Relaxed structures: P63/mmc WS2(0001) on P63/mmc YCuO2(11-20)

8 cells of WS2(0001) on 1 of YCuO2(11-20), with [11-20] along [1-100]; the film is strained by +3.4% and −3.8% in the plane and +0.8% along its normal. The learned potential PET-MAD placed the film on the substrate, for up to three pairs of terminations. DFT then relaxed up to 6 Å on each side of the interface, with the rest of the substrate held and the rest of the film rigid, and the same atoms of each slab alone.

The interface (22 Cu, 44 O, 64 S, 32 W and 22 Y atoms), relaxed in r2SCAN+rVV10:
184
Lattice="6.0948 0 0 0 11.3472 0 0 0 56" pbc="T T F"
O 4.213 1.042 7.07
O 4.219 4.618 7.08
Y 6.092 5.678 7.136
O 1.883 6.714 7.072
O 1.874 10.29 7.083
Y 6.092 11.343 7.139
Cu 4.247 2.83 7.176
Cu 1.859 8.502 7.179
Y 3.046 0 8.639
Y 3.046 5.668 8.639
O 0.992 1.038 8.737
O 0.99 4.637 8.737
O 5.099 6.71 8.738
O 5.1 10.308 8.742
Cu 0.941 2.838 8.777
Cu 5.145 8.509 8.782
Y 0 0.001 10.531
O 4.061 1.022 10.485
Cu 4.072 2.836 10.47
O 4.062 4.65 10.488
Y 6.094 5.674 10.53
O 2.033 6.694 10.485
Cu 2.027 8.509 10.469
O 2.033 10.323 10.487
Y 3.047 0 12.248
O 1.016 1.024 12.248
Cu 1.016 2.837 12.248
O 1.016 4.649 12.248
Y 3.047 5.674 12.248
O 5.079 6.698 12.248
Cu 5.079 8.51 12.248
O 5.079 10.323 12.248
Y 0 0 14.007
O 4.063 1.024 14.007
Cu 4.063 2.837 14.007
O 4.063 4.649 14.007
Y 0 5.674 14.007
O 2.032 6.698 14.007
Cu 2.032 8.51 14.007
O 2.032 10.323 14.007
Y 3.047 0 15.767
O 1.016 1.024 15.767
Cu 1.016 2.837 15.767
O 1.016 4.649 15.767
Y 3.047 5.674 15.767
O 5.079 6.698 15.767
Cu 5.079 8.51 15.767
O 5.079 10.323 15.767
Y 0 0 17.526
O 4.063 1.024 17.526
Cu 4.063 2.837 17.526
O 4.063 4.649 17.526
Y 0 5.674 17.526
O 2.032 6.698 17.526
Cu 2.032 8.51 17.526
O 2.032 10.323 17.526
Y 3.047 0 19.286
O 1.016 1.024 19.286
Cu 1.016 2.837 19.286
O 1.016 4.649 19.286
Y 3.047 5.674 19.286
O 5.079 6.698 19.286
Cu 5.079 8.51 19.286
O 5.079 10.323 19.286
O 4.075 1.015 21.044
O 4.063 4.635 21.019
Y 6.086 5.663 21.02
O 2.02 6.689 21.044
O 2.032 10.309 21.02
Y 0.009 11.337 21.02
Cu 4.085 2.825 21.056
Cu 2.012 8.498 21.057
O 0.993 1 22.843
Cu 0.932 2.795 22.794
O 0.982 4.591 22.784
O 5.102 6.674 22.842
Cu 5.161 8.468 22.793
O 5.113 10.265 22.785
Y 3.033 5.641 22.856
Y 3.063 11.316 22.857
Cu 4.226 2.724 24.332
O 4.209 4.495 24.277
Cu 1.871 8.398 24.332
O 1.888 10.169 24.279
Y 6.081 5.578 24.444
Y 0.015 11.25 24.445
O 4.219 0.945 24.46
O 1.876 6.619 24.458
S 3.026 1.74 27.157
S 6.084 1.731 27.166
S 1.512 4.566 27.166
S 4.558 4.571 27.187
S 3.037 7.414 27.157
S 6.074 7.404 27.166
S 1.504 10.245 27.187
S 4.55 10.24 27.165
W 1.513 2.693 28.739
W 4.55 2.694 28.731
W 3.035 5.548 28.735
W 1.513 8.367 28.731
W 4.55 8.367 28.739
W 3.028 11.221 28.734
W 6.081 5.532 28.751
W 6.076 11.205 28.751
S 3.033 1.732 30.307
S 6.076 1.734 30.302
S 1.516 4.568 30.3
S 4.552 4.566 30.307
S 3.03 7.407 30.307
S 6.081 7.408 30.302
S 1.511 10.24 30.306
S 4.547 10.242 30.3
S 1.507 2.739 33.422
S 4.555 2.739 33.422
S 3.031 5.576 33.422
S 6.079 5.576 33.422
S 1.507 8.413 33.422
S 4.555 8.413 33.422
S 3.031 11.25 33.422
S 6.079 11.25 33.422
W 3.031 1.776 34.988
W 6.078 1.776 34.988
W 1.507 4.613 34.988
W 4.554 4.613 34.988
W 3.031 7.45 34.988
W 6.078 7.45 34.988
W 1.507 10.287 34.988
W 4.554 10.287 34.988
S 1.507 2.739 36.554
S 4.554 2.739 36.554
S 3.031 5.575 36.554
S 6.078 5.575 36.554
S 1.507 8.412 36.554
S 4.554 8.412 36.554
S 3.031 11.249 36.554
S 6.078 11.249 36.554
S 3.029 1.776 39.684
S 6.077 1.776 39.684
S 1.505 4.613 39.684
S 4.553 4.613 39.684
S 3.029 7.45 39.684
S 6.077 7.45 39.684
S 1.505 10.287 39.684
S 4.553 10.287 39.684
W 1.505 2.739 41.248
W 4.553 2.739 41.248
W 3.029 5.576 41.248
W 6.076 5.576 41.248
W 1.505 8.413 41.248
W 4.553 8.413 41.248
W 3.029 11.25 41.248
W 6.076 11.25 41.248
S 3.03 1.777 42.811
S 6.077 1.777 42.811
S 1.506 4.613 42.811
S 4.554 4.613 42.811
S 3.03 7.45 42.811
S 6.077 7.45 42.811
S 1.506 10.287 42.811
S 4.554 10.287 42.811
S 1.512 2.759 45.877
S 4.559 2.759 45.877
S 3.036 5.595 45.877
S 6.083 5.595 45.877
S 1.512 8.432 45.877
S 4.559 8.432 45.877
S 3.036 11.269 45.877
S 6.083 11.269 45.877
W 3.035 1.793 47.442
W 6.082 1.793 47.442
W 1.511 4.63 47.442
W 4.558 4.63 47.442
W 3.035 7.466 47.442
W 6.082 7.466 47.442
W 1.511 10.303 47.442
W 4.558 10.303 47.442
S 1.512 2.753 49.009
S 4.56 2.753 49.009
S 3.036 5.59 49.009
S 6.084 5.59 49.009
S 1.512 8.427 49.009
S 4.56 8.427 49.009
S 3.036 11.264 49.009
S 6.084 11.264 49.009

The strained slab of P63/mmc WS2(0001) alone (64 S and 32 W atoms), relaxed in r2SCAN+rVV10:
96
Lattice="6.0948 0 0 0 11.3472 0 0 0 35.84" pbc="T T F"
S 3.025 1.676 7.009
S 6.073 1.677 7.009
S 1.502 4.513 7.009
S 4.549 4.513 7.008
S 3.026 7.35 7.009
S 6.072 7.35 7.009
S 1.502 10.187 7.009
S 4.549 10.187 7.009
W 1.502 2.643 8.573
W 4.55 2.643 8.572
W 3.026 5.479 8.573
W 6.073 5.479 8.573
W 1.502 8.316 8.573
W 4.55 8.316 8.573
W 3.026 11.153 8.573
W 6.073 11.153 8.573
S 3.027 1.677 10.138
S 6.073 1.677 10.137
S 1.502 4.514 10.138
S 4.55 4.513 10.137
S 3.026 7.35 10.137
S 6.074 7.35 10.137
S 1.502 10.187 10.137
S 4.55 10.188 10.137
S 1.505 2.652 13.224
S 4.552 2.652 13.224
S 3.029 5.489 13.224
S 6.076 5.489 13.224
S 1.505 8.325 13.224
S 4.552 8.325 13.224
S 3.029 11.162 13.224
S 6.076 11.162 13.224
W 3.028 1.689 14.789
W 6.076 1.689 14.789
W 1.505 4.526 14.789
W 4.552 4.526 14.789
W 3.028 7.362 14.789
W 6.076 7.362 14.789
W 1.505 10.199 14.789
W 4.552 10.199 14.789
S 1.505 2.651 16.356
S 4.552 2.651 16.356
S 3.028 5.488 16.356
S 6.076 5.488 16.356
S 1.505 8.325 16.356
S 4.552 8.325 16.356
S 3.028 11.161 16.356
S 6.076 11.161 16.356
S 3.027 1.689 19.485
S 6.074 1.689 19.485
S 1.503 4.525 19.485
S 4.55 4.525 19.485
S 3.027 7.362 19.485
S 6.074 7.362 19.485
S 1.503 10.199 19.485
S 4.55 10.199 19.485
W 1.503 2.652 21.049
W 4.55 2.652 21.049
W 3.027 5.488 21.049
W 6.074 5.488 21.049
W 1.503 8.325 21.049
W 4.55 8.325 21.049
W 3.027 11.162 21.049
W 6.074 11.162 21.049
S 3.027 1.689 22.613
S 6.075 1.689 22.613
S 1.504 4.526 22.613
S 4.551 4.526 22.613
S 3.027 7.363 22.613
S 6.075 7.363 22.613
S 1.504 10.2 22.613
S 4.551 10.2 22.613
S 1.509 2.671 25.678
S 4.557 2.671 25.678
S 3.033 5.508 25.678
S 6.08 5.508 25.678
S 1.509 8.345 25.678
S 4.557 8.345 25.678
S 3.033 11.181 25.678
S 6.08 11.181 25.678
W 3.032 1.705 27.244
W 6.08 1.705 27.244
W 1.509 4.542 27.244
W 4.556 4.542 27.244
W 3.032 7.379 27.244
W 6.08 7.379 27.244
W 1.509 10.216 27.244
W 4.556 10.216 27.244
S 1.51 2.666 28.81
S 4.558 2.666 28.81
S 3.034 5.502 28.81
S 6.081 5.502 28.81
S 1.51 8.339 28.81
S 4.558 8.339 28.81
S 3.034 11.176 28.81
S 6.081 11.176 28.81
